Relaxed surfaces of Zr2Si3TeIn2 (P21/m)

Miller indices refer to the conventional cell with roughly a = 11.0 Å, b = 3.6 Å, c = 25.9 Å, beta = 91.7°. A slab's termination, or an adsorbate's site, needn't be the most stable one. Unless it was free, the lattice is the bulk crystal's, which may come from another functional.

A (001) slab (12 In, 18 Si, 6 Te and 12 Zr atoms), relaxed in r2SCAN+rVV10 with the first 28 atoms held:
48
Lattice="3.6468 0 0 0 10.9778 0 0 0 37.9314" pbc="T T F"
Zr 2.735 1.833 13.183
Zr 2.735 5.486 13.181
Zr 2.735 9.148 13.19
Si 0.912 0.001 13.985
Si 0.912 3.661 13.987
Si 0.912 7.316 13.984
Si 2.735 3.662 15.522
Si 2.735 7.317 15.519
Si 2.735 10.976 15.521
Zr 0.912 1.83 16.316
Zr 0.912 5.492 16.324
Zr 0.912 9.144 16.323
Si 0.912 -0.001 18.476
Si 2.735 1.829 18.476
Si 0.912 3.659 18.474
Si 2.735 5.494 18.49
Si 0.912 7.32 18.49
Si 2.735 9.145 18.488
Zr 2.735 0.004 20.574
Zr 2.735 3.65 20.572
Zr 2.735 7.322 20.601
Te 0.912 1.828 21.995
Te 0.912 5.473 21.989
Te 0.912 9.169 22.006
In 2.735 1.981 25.048
In 2.735 7.418 24.953
In 0.912 4.654 25.06
In 0.912 10.223 25.109
Te 2.735 1.829 7.49
Te 2.735 5.49 7.489
Te 2.735 9.149 7.49
Zr 0.912 0 8.902
Zr 0.912 3.659 8.899
Zr 0.912 7.32 8.902
Si 2.735 0 11.024
Si 0.912 1.83 11.015
Si 2.735 3.659 11.02
Si 0.912 5.489 11.014
Si 2.735 7.319 11.023
Si 0.912 9.148 11.019
In 0.912 6.519 27.629
In 2.735 9.199 27.633
In 0.912 1.126 27.709
In 2.735 3.78 27.818
In 2.735 0.091 30.261
In 2.735 5.669 30.331
In 0.912 8.36 30.284
In 0.912 2.816 30.454

A (311) slab (60 In, 90 Si, 30 Te and 60 Zr atoms), relaxed in r2SCAN+rVV10 with the first 90 atoms held:
240
Lattice="15.4985 0 0 2.206 26.0468 0 0 0 28.0549" pbc="T T F"
Zr 4.148 24.414 11.818
Zr 9.31 24.412 11.814
Zr 14.478 24.421 11.816
Si 6.729 25.212 11.908
Si 11.893 25.21 11.905
Si 17.062 25.211 11.907
In 13.084 15.611 12.005
Si 1.939 3.627 12.415
Si 4.522 3.624 12.415
Si 7.109 3.64 12.42
Si 9.69 3.64 12.418
Si 12.27 3.638 12.414
Si 14.854 3.626 12.415
In 5.977 13.023 12.354
In 14.321 10.276 12.637
In 16.308 15.478 12.633
Si 8.021 22.114 12.85
In 9.154 12.731 12.916
Si 2.861 22.116 12.856
Si 5.44 22.114 12.852
Si 10.608 22.13 12.856
Si 13.191 22.128 12.855
Si 15.774 22.128 12.855
In 2.047 10.144 13.266
In 4.084 15.554 13.335
Si 3.237 0.544 13.365
Si 8.401 0.542 13.363
Si 13.567 0.544 13.363
Zr 0.652 1.334 13.454
Zr 5.82 1.342 13.457
Zr 10.982 1.341 13.452
In 12.347 12.735 13.529
Te 11.904 18.485 13.74
Te 17.055 18.477 13.724
Te 6.749 18.49 13.752
Zr 3.229 5.563 13.929
Zr 8.404 5.591 13.941
Zr 13.571 5.564 13.939
In 5.227 10.088 13.859
Zr 4.152 19.871 13.895
Zr 9.327 19.899 13.907
Zr 14.484 19.898 13.898
In 7.329 15.374 13.978
Te 0.651 6.977 14.096
Te 5.807 6.972 14.085
Te 10.999 6.985 14.112
In 15.708 12.727 14.308
Zr 6.735 24.12 14.38
Zr 11.904 24.128 14.383
Zr 17.072 24.121 14.385
In 8.472 9.908 14.502
Si 4.155 24.92 14.474
Si 9.319 24.917 14.471
Si 14.488 24.918 14.474
In 10.509 15.318 14.571
In 3.402 12.731 14.92
Si 1.948 3.332 14.981
Si 4.535 3.347 14.987
Si 7.115 3.348 14.984
Si 9.695 3.346 14.981
Si 12.28 3.334 14.981
Si 14.863 3.334 14.981
In 11.746 9.984 15.204
In 13.734 15.185 15.199
Si 2.866 21.821 15.419
Si 5.447 21.822 15.416
Si 8.034 21.837 15.422
Si 10.617 21.835 15.422
Si 13.2 21.836 15.422
Si 15.785 21.823 15.422
In 6.579 12.438 15.483
In 14.971 9.851 15.832
Si 5.826 0.249 15.929
Si 0.663 0.252 15.932
Si 10.993 0.251 15.929
In 1.51 15.262 15.901
Zr 3.246 1.049 16.023
Zr 8.408 1.048 16.018
Zr 13.577 1.041 16.02
In 9.772 12.442 16.095
Te 4.175 18.197 16.318
Te 9.33 18.192 16.307
Te 14.481 18.184 16.291
In 2.653 9.795 16.425
Zr 0.654 5.271 16.496
Zr 5.83 5.298 16.508
Zr 10.996 5.271 16.505
Zr 6.753 19.606 16.474
Zr 11.91 19.605 16.464
Zr 17.076 19.578 16.462
Si 5.329 22.947 7.899
Si 2.901 22.976 7.909
Si 8.431 1.167 8.027
Si 3.209 0.933 8.137
Si 13.568 1.049 8.075
Te 5.813 6.856 8.248
In 6.027 16.497 8.229
Te 11.897 19.44 8.236
Te 6.781 19.588 8.162
Te 11.002 7.022 8.349
Te 16.998 19.389 8.254
Zr 0.661 1.794 8.432
Zr 5.762 1.886 8.426
Zr 10.981 1.904 8.435
Te 0.656 7.129 8.419
In 6.746 10.002 8.719
In 8.963 15.427 8.707
Zr 4.114 20.694 8.741
Si 9.297 23.326 8.673
Zr 3.212 5.959 8.943
Zr 8.417 5.978 8.945
In 14.115 14.273 8.857
Zr 14.464 20.527 8.948
Zr 9.337 20.593 8.917
Si 4.093 25.143 8.881
Zr 13.591 6.003 8.993
In 1.473 12.865 9.077
Si 14.381 25.509 9.071
Si 9.288 25.681 9.064
In 9.947 10.094 9.19
In 11.803 16.239 9.245
In 4.666 13.001 9.264
Zr 6.746 24.747 9.29
Zr 11.815 24.764 9.305
Zr 16.982 24.777 9.29
In 13.352 11.049 9.421
In 16.312 16.447 9.613
In 7.724 12.865 9.722
Si 1.929 3.812 9.86
Si 4.517 3.834 9.882
Si 7.111 3.833 9.872
Si 9.691 3.847 9.869
Si 12.287 3.84 9.884
Si 14.862 3.822 9.856
In 10.935 13.029 9.973
In 16.313 10.036 10.179
In 3.7 15.834 10.344
Si 2.807 22.471 10.313
Si 5.421 22.459 10.299
Si 13.204 22.475 10.265
Si 15.765 22.464 10.315
Si 7.913 22.422 10.435
Si 10.737 22.438 10.429
Si 0.711 0.676 10.757
Si 5.836 0.802 10.805
Si 10.992 0.771 10.791
Zr 3.233 1.564 10.906
Zr 8.398 1.583 10.903
Zr 13.56 1.553 10.899
In 4.454 10.294 10.907
Te 4.129 18.859 11.034
In 6.786 15.738 11.073
Te 14.474 18.733 11.114
Te 9.319 18.78 11.122
Zr 6.734 20.168 11.247
Zr 0.65 5.832 11.338
Zr 5.813 5.818 11.328
Zr 10.995 5.849 11.35
Zr 11.901 20.186 11.307
Zr 17.049 20.199 11.27
Te 8.391 7.228 11.447
Te 3.252 7.268 11.416
Te 13.569 7.3 11.47
In 14.781 13.052 11.48
In 7.712 10.284 11.641
In 9.859 15.581 11.708
In 2.71 12.965 11.918
In 11.153 10.295 12.012
In 4.964 15.203 16.167
In 13.217 12.39 16.335
Te 8.425 6.63 16.746
Te 3.241 6.66 16.709
Te 13.577 6.688 16.722
In 5.708 9.706 16.738
Zr 9.314 23.888 16.938
In 8.295 15.136 16.952
Zr 4.149 23.871 16.984
Zr 14.473 23.87 16.951
Si 6.691 24.735 17.074
Si 11.849 24.745 17.099
Si 17.013 24.752 17.085
Si 1.977 3.035 17.505
Si 4.546 3.031 17.502
Si 7.138 3.036 17.504
Si 9.708 3.015 17.512
Si 12.308 3.03 17.501
Si 14.876 3.02 17.494
In 8.753 9.628 17.541
In 11.563 15.352 17.578
Si 2.735 21.601 17.824
Si 5.614 21.628 17.834
In 4.6 12.506 17.929
In 1.373 12.591 17.888
Si 10.63 21.614 17.916
Si 13.154 21.578 17.947
Si 15.752 21.592 17.935
Si 8.074 21.607 18.014
In 11.593 8.888 18.129
Zr 5.916 0.677 18.539
Zr 0.749 0.681 18.559
Zr 11.072 0.676 18.558
In 16.148 9.167 18.689
In 7.698 12.426 18.732
In 14.254 14.125 18.686
In 2.831 15.323 18.71
Si 3.365 0.2 18.849
Zr 9.344 19.432 18.844
Si 8.495 0.182 18.938
Si 13.686 0.226 18.928
In 13.734 10.925 18.897
In 11.012 12.597 18.904
Zr 14.444 19.418 18.941
Zr 4.152 19.558 18.92
Zr 3.266 4.872 19.049
Zr 13.602 4.856 19.048
In 5.966 15.269 19.05
Zr 8.447 4.843 19.076
Te 11.865 18.018 19.131
In 3.454 10.135 19.392
Te 1.607 18.311 19.369
Te 6.736 18.377 19.384
Zr 6.778 23.612 19.403
Zr 17.137 23.595 19.413
Te 5.86 6.154 19.537
Te 11.041 6.235 19.493
Te 0.675 6.253 19.491
Zr 11.975 23.545 19.46
In 6.43 9.185 19.602
Si 4.157 22.248 19.679
Si 9.376 24.432 19.733
Si 14.517 24.547 19.735
Si 4.513 2.587 19.901
Si 7.152 2.649 19.912
Si 9.683 2.584 19.93
Si 14.872 2.607 19.909
Si 1.956 2.709 19.929
Si 12.318 2.665 19.914
Si 4.203 24.593 19.904
Si 15.046 22.22 20.324
Si 12.97 21.158 20.374

A (31-2) slab (60 In, 90 Si, 30 Te and 60 Zr atoms), relaxed in r2SCAN+rVV10 with the first 90 atoms held:
240
Lattice="15.4985 0 0 -5.5169 26.3204 0 0 0 27.5012" pbc="T T F"
Zr -0.996 20.688 11.427
Zr 4.179 20.718 11.431
Zr 9.335 20.714 11.422
Si 3.237 1.11 11.494
Si 8.401 1.106 11.492
Si 13.567 1.108 11.492
In 11.16 16.117 11.505
Te -3.592 19.304 11.671
Te 1.6 19.325 11.694
Te 6.756 19.317 11.685
In 0.828 13.689 11.956
Si -0.635 4.25 12.224
Si 1.948 4.248 12.224
Si 12.28 4.249 12.224
Si 4.535 4.264 12.225
Si 7.115 4.264 12.222
Si 9.695 4.261 12.22
In -1.065 16.396 12.154
Si -2.282 22.998 12.314
Si 0.298 22.998 12.311
Si 2.885 23.015 12.312
Si 5.468 23.013 12.312
Si 8.051 23.013 12.312
Si 10.636 23.001 12.316
In 5.898 10.867 12.382
In 4.005 13.574 12.58
Te 3.233 7.937 12.842
In 2.18 16.411 12.822
Te 13.576 7.945 12.851
Te 8.425 7.958 12.865
In 9.172 11.145 13.031
Si -3.568 26.156 13.044
Si 1.596 26.153 13.042
Si 6.765 26.154 13.044
Zr 0.654 6.545 13.105
Zr 10.996 6.548 13.114
Zr 5.83 6.575 13.109
In 7.198 13.756 13.164
Zr -0.987 25.364 13.188
Zr 4.181 25.372 13.188
Zr 9.35 25.366 13.192
In 5.361 16.532 13.405
In 12.397 11.202 13.67
Zr 3.246 2.37 13.888
Zr 8.408 2.367 13.884
Zr 13.577 2.361 13.888
In 10.559 13.977 13.912
Si 0.663 1.581 14.034
Si 5.826 1.577 14.032
Si 10.993 1.579 14.032
In 8.585 16.588 14.045
Zr -3.571 21.159 13.967
Zr 1.604 21.189 13.97
Zr 6.761 21.185 13.962
Te -0.974 19.796 14.234
Te 4.182 19.788 14.224
Te 9.332 19.775 14.211
In 0.079 11.322 14.254
In -1.746 14.16 14.496
In 11.86 16.867 14.694
Si -0.626 4.719 14.764
Si 1.961 4.735 14.765
Si 4.541 4.735 14.762
Si 7.121 4.732 14.759
Si 9.706 4.72 14.763
Si 12.289 4.721 14.763
In 3.323 11.338 14.922
Si -4.857 23.469 14.853
Si -2.276 23.469 14.851
Si 0.311 23.486 14.852
Si 2.894 23.484 14.852
Si 5.477 23.484 14.852
Si 8.062 23.472 14.856
In 1.431 14.045 15.119
Te 0.659 8.408 15.382
Te 5.851 8.429 15.404
Te 11.001 8.416 15.391
In -0.394 16.882 15.362
Si 4.539 0.303 15.581
Si 9.707 0.305 15.584
Si 14.873 0.306 15.583
Zr 3.255 7.045 15.648
Zr 13.579 7.016 15.645
In 6.598 11.616 15.571
Zr 8.422 7.019 15.654
In 4.624 14.227 15.704
Zr -3.562 25.835 15.727
Zr 1.606 25.843 15.728
Zr 6.775 25.837 15.732
In 9.822 11.673 16.21
Te 3.245 6.195 7.304
Te 8.412 6.176 7.3
Te 13.579 6.206 7.306
Si -3.537 25.288 7.796
Si 1.625 25.291 7.79
Si 6.793 25.291 7.795
In 8.86 13.257 8.085
Zr 0.662 5.486 8.203
Zr 5.828 5.523 8.228
Zr 10.997 5.52 8.223
Zr -0.998 24.449 8.223
Zr 4.163 24.456 8.22
Zr 9.334 24.456 8.218
Te -1.014 19.404 8.438
Te 9.333 19.398 8.431
In -1.659 10.748 8.495
In 6.534 15.629 8.47
In 11.931 13.261 8.571
Te 4.17 19.285 8.569
Si 0.588 0.591 8.712
Si 5.751 0.589 8.708
Si 10.916 0.595 8.704
Zr 3.189 1.356 8.886
Zr 8.353 1.362 8.889
Zr 13.52 1.357 8.887
In 9.779 16.267 8.853
In 1.392 10.484 9.009
In -0.252 13.54 9.051
Zr 1.587 20.349 9.089
Zr -3.577 20.392 9.079
Zr 6.739 20.382 9.088
In -2.216 16.142 9.217
In 4.373 10.538 9.604
In 2.96 13.477 9.579
Si -0.644 3.703 9.717
Si 1.954 3.706 9.725
Si 4.527 3.709 9.721
Si 7.122 3.724 9.734
Si 9.692 3.715 9.721
Si 12.285 3.711 9.721
In 1.052 16.362 9.713
Si -2.287 22.596 9.807
Si 0.299 22.588 9.801
Si 2.873 22.586 9.794
Si 5.465 22.606 9.794
Si 8.044 22.6 9.797
Si 10.627 22.609 9.802
In 8.338 10.657 9.938
In 6.146 13.097 10.088
Te 0.665 7.469 10.194
Te 5.829 7.52 10.204
Te 11.009 7.498 10.219
In 4.226 16.305 10.354
Zr 3.244 6.043 10.526
Zr 13.577 6.043 10.534
Zr 8.415 6.065 10.535
Si -0.985 25.739 10.499
Si 4.18 25.741 10.495
Si 9.347 25.738 10.498
Zr 1.576 24.942 10.645
Zr 6.743 24.95 10.649
In 11.451 10.772 10.677
Zr -3.586 24.947 10.652
In 9.673 13.481 11.026
In 7.666 16.221 11.217
Zr 0.656 1.839 11.345
Zr 5.825 1.848 11.344
Zr 10.986 1.846 11.345
In -0.733 10.784 11.429
In -2.413 13.547 11.494
In 2.46 10.841 12.053
In 2.743 16.984 15.722
In 7.718 14.525 16.222
In 5.881 17.17 16.325
Zr 5.815 2.779 16.422
Zr 0.644 2.814 16.482
Zr 10.968 2.809 16.487
Si 3.178 1.909 16.644
Si 8.351 1.929 16.629
Si 13.514 1.931 16.618
In -2.011 11.144 16.618
Zr 9.355 21.63 16.587
Zr -0.984 21.663 16.588
Zr 4.173 21.654 16.582
Te 1.582 20.26 16.85
Te 6.751 20.273 16.844
In 11.067 14.704 16.858
In 9.493 17.319 16.899
Te -3.565 20.254 16.874
Si 12.33 5.146 17.204
Si -0.656 5.157 17.213
Si 4.556 5.123 17.269
Si 7.117 5.109 17.266
Si 2.04 5.174 17.267
Si 9.636 5.177 17.28
Si -4.832 23.944 17.349
Si 5.491 23.955 17.344
In 1.048 11.94 17.394
Si -2.258 23.983 17.355
Si 0.328 23.979 17.353
Si 2.889 23.98 17.355
Si 8.058 23.951 17.351
In -2.634 17.228 17.59
In -1.604 14.066 17.661
In 4.169 11.561 17.775
In 1.038 15.342 17.943
Zr 0.708 7.377 18.098
Zr 10.971 7.371 18.109
Zr 9.746 0.033 18.217
Zr 14.94 0.024 18.209
Zr 4.617 0.085 18.228
Zr 5.865 7.336 18.185
Te 8.423 8.803 18.235
Te 3.299 8.715 18.272
Te 13.591 8.55 18.435
Si 12.385 0.458 18.523
Si 7.186 0.641 18.536
In 7.245 11.706 18.457
Si 2.052 0.408 18.556
In 3.759 14.458 18.624
In 11.513 12.263 18.719
In 3.511 17.973 18.665
In 0.001 18.204 18.723
Zr 3.194 3.223 18.931
Zr 8.478 3.235 18.928
Zr 13.611 3.216 18.858
Zr -3.524 22.258 19.034
In 8.941 14.176 19.054
In 6.391 15.846 19.059
In 7.948 18.481 19.138
Zr 1.616 22.282 19.055
Zr 6.762 22.262 19.052
Si 5.864 2.492 19.266
Si 0.543 4.417 19.273
Si 11.184 4.456 19.269
Si 11.028 2.139 19.422
Si 0.643 2.117 19.45
Te 4.18 20.923 19.563
Te -0.934 20.992 19.622
Si 4.598 5.405 19.699
Si 7.081 5.403 19.709
Si 2.268 5.902 19.73
Si 9.415 5.902 19.746
Te 9.348 21.065 19.662
Si -4.811 24.49 19.736
Si 0.324 24.537 19.729
Si 5.47 24.485 19.73
Si -2.285 24.566 19.74
Si 2.846 24.594 19.733
Si 8.018 24.587 19.725

A (311) slab (60 In, 90 Si, 30 Te and 60 Zr atoms), relaxed in r2SCAN+rVV10 with the first 84 atoms held:
240
Lattice="15.4985 0 0 2.206 26.0468 0 0 0 27.8366" pbc="T T F"
In 12.477 15.959 11.412
In 5.358 13.312 11.742
Zr 6.722 24.706 11.818
Zr 11.884 24.705 11.814
Zr 17.052 24.713 11.816
In 13.621 10.493 11.935
Si 4.138 25.503 11.907
Si 9.304 25.505 11.908
Si 14.467 25.502 11.905
In 15.658 15.903 12.005
Si 1.93 3.919 12.415
Si 4.513 3.919 12.415
Si 7.096 3.917 12.415
Si 9.683 3.932 12.42
Si 12.264 3.933 12.418
Si 14.844 3.931 12.414
In 8.551 13.316 12.354
In 1.396 10.569 12.637
In 3.384 15.77 12.633
Si 10.595 22.407 12.85
In 11.728 13.024 12.916
Si 2.85 22.421 12.855
Si 5.435 22.409 12.856
Si 8.015 22.406 12.852
Si 13.182 22.422 12.856
Si 15.765 22.42 12.855
In 4.621 10.436 13.266
In 6.658 15.847 13.335
Si 0.643 0.836 13.363
Si 5.811 0.837 13.365
Si 10.975 0.835 13.363
Zr 3.227 1.626 13.454
Zr 8.395 1.634 13.457
Zr 13.556 1.633 13.452
In 14.921 13.027 13.529
Te 4.131 18.769 13.724
Te 14.479 18.778 13.74
Te 9.323 18.783 13.752
Zr 0.646 5.856 13.939
Zr 5.803 5.856 13.929
Zr 10.978 5.883 13.941
In 7.802 10.381 13.859
Zr 6.726 20.164 13.895
Zr 11.901 20.191 13.907
Zr 17.058 20.191 13.898
In 9.903 15.666 13.978
Te 3.226 7.269 14.096
Te 8.381 7.264 14.085
Te 13.573 7.278 14.112
In 2.784 13.019 14.308
Zr 4.148 24.414 14.385
Zr 9.31 24.412 14.38
Zr 14.478 24.421 14.383
In 11.046 10.2 14.502
Si 6.729 25.212 14.474
Si 11.893 25.21 14.471
Si 17.062 25.211 14.474
In 13.084 15.611 14.571
In 5.977 13.023 14.92
Si 1.939 3.627 14.981
Si 4.522 3.624 14.981
Si 7.109 3.64 14.987
Si 9.69 3.64 14.984
Si 12.27 3.638 14.981
Si 14.854 3.626 14.981
In 14.321 10.276 15.204
In 16.308 15.478 15.199
Si 2.861 22.116 15.422
Si 5.44 22.114 15.419
Si 8.021 22.114 15.416
Si 10.608 22.13 15.422
Si 13.191 22.128 15.422
Si 15.774 22.128 15.422
In 9.154 12.731 15.483
In 2.047 10.144 15.832
Si 3.237 0.544 15.932
Si 8.401 0.542 15.929
Si 13.567 0.544 15.929
In 4.084 15.554 15.901
Zr 0.652 1.334 16.02
Zr 5.82 1.342 16.023
Zr 10.982 1.341 16.018
In 12.347 12.735 16.095
In 5.227 10.088 16.425
Si 2.836 23.097 7.915
Si 7.983 23.126 7.914
Si 13.19 23.079 7.919
Si 5.448 23.203 7.917
Si 10.646 23.208 7.929
Si 15.799 23.198 7.932
Si 0.597 1.346 8.113
Si 5.762 1.324 8.118
Si 10.931 1.335 8.113
In 8.709 16.594 8.235
Te 8.392 7.227 8.297
Te 4.093 19.517 8.31
Te 14.46 19.528 8.3
Te 9.276 19.625 8.251
Zr 3.197 2.129 8.428
Zr 8.36 2.124 8.423
Zr 13.527 2.139 8.428
Te 13.564 7.334 8.357
Te 3.235 7.42 8.428
In 11.674 15.617 8.439
In 9.184 10.388 8.748
Zr 6.686 20.929 8.735
Zr 11.876 20.905 8.761
Zr 17.038 20.909 8.77
Zr 5.794 6.252 8.945
Zr 10.99 6.263 8.946
In 1.34 14.789 8.935
Si 6.639 25.572 8.915
Si 11.808 25.602 8.932
Si 16.969 25.615 8.932
Zr 0.659 6.313 8.993
In 4.079 13.182 8.957
In 12.325 10.397 9.122
In 14.465 16.608 9.14
In 16.306 11.542 9.218
In 7.476 13.308 9.159
Zr 4.06 25.09 9.29
Zr 9.234 25.083 9.292
Zr 14.398 25.086 9.288
In 3.533 16.848 9.707
Si 1.929 4.134 9.852
Si 4.509 4.107 9.867
Si 7.094 4.112 9.857
Si 9.685 4.107 9.863
Si 12.266 4.128 9.863
Si 14.854 4.13 9.864
In 10.559 13.197 9.889
In 13.738 13.183 9.922
In 3.551 10.332 10.201
In 6.387 16.119 10.291
Si 2.823 22.742 10.324
Si 5.418 22.746 10.324
Si 7.992 22.731 10.319
Si 10.59 22.733 10.325
Si 13.162 22.733 10.327
Si 15.755 22.739 10.331
Si 3.278 1.011 10.762
Si 8.444 1.019 10.767
Si 13.608 1.021 10.766
Zr 0.651 1.86 10.909
Zr 5.818 1.85 10.911
Zr 10.987 1.858 10.912
In 6.886 10.601 10.898
In 9.431 16.01 11.088
Te 6.705 19.135 11.069
Te 11.885 19.099 11.105
Te 17.044 19.073 11.097
Zr 9.305 20.463 11.246
Zr 3.224 6.128 11.342
Zr 8.387 6.105 11.326
Zr 13.565 6.139 11.346
Zr 4.122 20.483 11.259
Zr 14.467 20.481 11.268
Te 5.826 7.541 11.426
Te 10.962 7.509 11.45
Te 16.138 7.606 11.472
In 1.913 13.348 11.499
In 10.179 10.534 11.66
In 7.525 15.512 16.176
In 15.791 12.699 16.337
Te 1.567 18.441 16.365
Te 6.743 18.538 16.387
Te 11.879 18.505 16.411
Zr 4.139 19.908 16.491
Zr 9.317 19.942 16.511
Zr 14.481 19.919 16.495
Zr 3.237 5.566 16.568
Zr 8.399 5.584 16.59
Zr 13.582 5.564 16.578
Te 5.819 6.948 16.731
Te 0.661 6.974 16.74
In 8.274 10.037 16.749
Te 10.999 6.911 16.767
In 10.818 15.445 16.939
Zr 6.717 24.189 16.925
Zr 11.887 24.197 16.925
Zr 17.054 24.187 16.928
Si 4.096 25.026 17.07
Si 9.26 25.027 17.07
Si 14.426 25.036 17.075
Si 1.95 3.308 17.505
Si 4.543 3.314 17.509
Si 7.114 3.314 17.512
Si 9.712 3.316 17.518
Si 12.287 3.301 17.512
Si 14.881 3.305 17.513
In 11.317 9.927 17.546
In 14.154 15.715 17.635
In 7.145 12.85 17.948
In 3.966 12.863 17.915
Si 2.851 21.917 17.973
Si 5.438 21.919 17.973
Si 8.02 21.94 17.973
Si 10.61 21.934 17.979
Si 13.195 21.94 17.969
Si 15.776 21.913 17.985
In 14.172 9.199 18.13
Zr 3.306 0.961 18.548
Zr 8.47 0.964 18.545
Zr 13.645 0.957 18.547
In 1.398 14.505 18.619
In 3.24 9.439 18.696
In 10.229 12.739 18.677
In 5.38 15.65 18.715
Zr 17.045 19.733 18.843
Si 0.735 0.432 18.905
Si 5.897 0.444 18.905
Si 11.065 0.475 18.922
In 16.364 11.258 18.901
In 13.626 12.864 18.88
Zr 6.715 19.784 18.89
Zr 11.911 19.794 18.892
Zr 0.667 5.137 19.067
Zr 5.828 5.142 19.076
Zr 11.019 5.118 19.101
In 8.521 15.659 19.089
In 6.031 10.43 19.398
Te 14.47 18.626 19.409
Zr 4.177 23.908 19.409
Zr 9.344 23.923 19.413
Zr 14.508 23.918 19.409
Te 3.244 6.519 19.536
Te 13.611 6.53 19.527
Te 4.141 18.713 19.479
Te 9.313 18.82 19.54
Te 8.428 6.422 19.586
In 8.996 9.453 19.602
Si 6.773 24.712 19.724
Si 11.943 24.722 19.719
Si 17.107 24.701 19.723
Si 1.905 2.848 19.905
Si 7.058 2.839 19.907
Si 12.256 2.843 19.92
Si 9.721 2.921 19.922
Si 14.868 2.949 19.921
Si 4.514 2.968 19.918
